Relaxed surfaces of Sr2Ru2O7 (Fd-3m)

Miller indices refer to the conventional cell with roughly a = 10.4 Å. A slab's termination, or an adsorbate's site, needn't be the most stable one. Unless it was free, the lattice is the bulk crystal's, which may come from another functional.

A (331) slab (70 O, 20 Ru and 20 Sr atoms, net moment 1.3 μB), relaxed in r2SCAN with the first 44 atoms held:
110
Lattice="7.3764 0 0 3.6752 16.1095 0 0 0 27.3612" pbc="T T F"
O 1.829 6.575 11.588
Ru 3.673 5.932 11.738
Ru 7.361 5.932 11.738
Sr 5.511 13.987 11.738
Ru 9.199 13.987 11.738
O 5.517 5.289 11.887
O 1.829 2.745 12.487
O 3.207 12.818 12.48
O 7.778 12.812 12.451
O 5.534 2.12 12.653
O 4.123 7.522 12.788
O 6.932 7.53 12.822
Sr 3.672 0.844 12.934
Sr 7.36 0.844 12.934
Ru 5.509 8.898 12.934
Sr 9.198 8.898 12.934
O 4.086 10.267 13.047
O 6.896 10.274 13.08
O 5.485 15.677 13.216
O 3.241 4.985 13.418
O 7.812 4.978 13.388
O 9.19 15.051 13.381
O 5.502 12.507 13.981
Ru 1.82 3.81 14.131
Sr 5.508 3.81 14.131
Ru 3.658 11.864 14.131
Ru 7.346 11.864 14.131
O 9.19 11.222 14.281
O 7.776 2.635 14.844
O 3.205 2.641 14.874
O 5.502 8.678 14.881
O 9.207 8.052 15.046
O 3.229 13.462 15.216
O 7.796 13.455 15.182
Sr 3.657 6.776 15.328
Sr 7.345 6.776 15.328
Sr 5.494 14.831 15.328
Ru 9.182 14.831 15.328
O 4.084 0.09 15.44
O 6.894 0.097 15.474
O 5.483 5.5 15.61
O 1.811 4.874 15.775
O 4.108 10.911 15.782
O 6.914 10.917 15.811
O 8.037 13.01 7.405
O 1.905 6.305 7.546
O 3.423 12.06 7.839
O 5.522 6.914 7.868
Sr 5.593 13.639 7.946
O 7.373 15.687 7.859
O 5.427 3.732 8.13
Sr 3.671 5.084 8.09
Sr 7.349 5.122 8.165
Ru 9.528 13.184 8.256
O 10.553 14.738 8.273
O 1.79 3.337 8.682
O 4.156 9.062 8.734
O 6.933 9.056 8.804
Ru 5.531 8.083 9.244
Sr 1.881 7.971 9.288
Ru 3.68 0.095 9.496
O 5.531 0.712 9.46
O 5.426 15.605 9.528
Ru 7.281 0.053 9.584
O 5.621 12.475 9.858
O 4.133 6.806 10.098
O 6.964 6.814 10.115
O 9.267 12.885 10.066
O 3.275 1.713 10.306
O 0.4 1.692 10.422
Sr 5.501 3.045 10.477
Ru 1.788 3.059 10.473
Sr 3.799 10.993 10.468
O 7.724 4.352 10.63
Sr 7.314 10.986 10.597
O 3.225 4.379 10.657
O 9.248 9.778 10.716
O 7.725 15.069 10.927
O 5.525 9.163 11.045
O 10.663 15.13 11.102
O 5.5 2.354 16.333
Ru 7.347 1.635 16.51
Ru 3.676 1.68 16.478
Ru 5.506 9.823 16.533
Sr 9.17 9.804 16.546
O 1.832 1 16.669
O 6.978 8.73 17.289
O 4.014 8.787 17.343
O 9.15 14.469 17.328
O 3.217 3.204 17.583
O 7.773 3.208 17.582
Ru 1.816 4.449 17.601
Sr 5.495 4.445 17.738
Sr 3.655 12.606 17.682
O 5.343 14.129 17.686
Sr 7.246 12.705 17.843
O 5.517 10.919 18.005
O 6.859 0.75 18.068
O 7.731 5.612 18.249
O 4.122 0.85 18.277
O 3.23 5.61 18.3
O 9.217 11.445 18.366
Ru 3.644 7.414 18.519
Ru 7.339 7.414 18.532
O 1.807 7.841 18.537
O 5.496 7.03 18.764
Ru 8.986 15.6 18.783
Sr 5.393 16.013 18.939
O 7.617 14.684 19.508
O 10.238 15.417 19.982
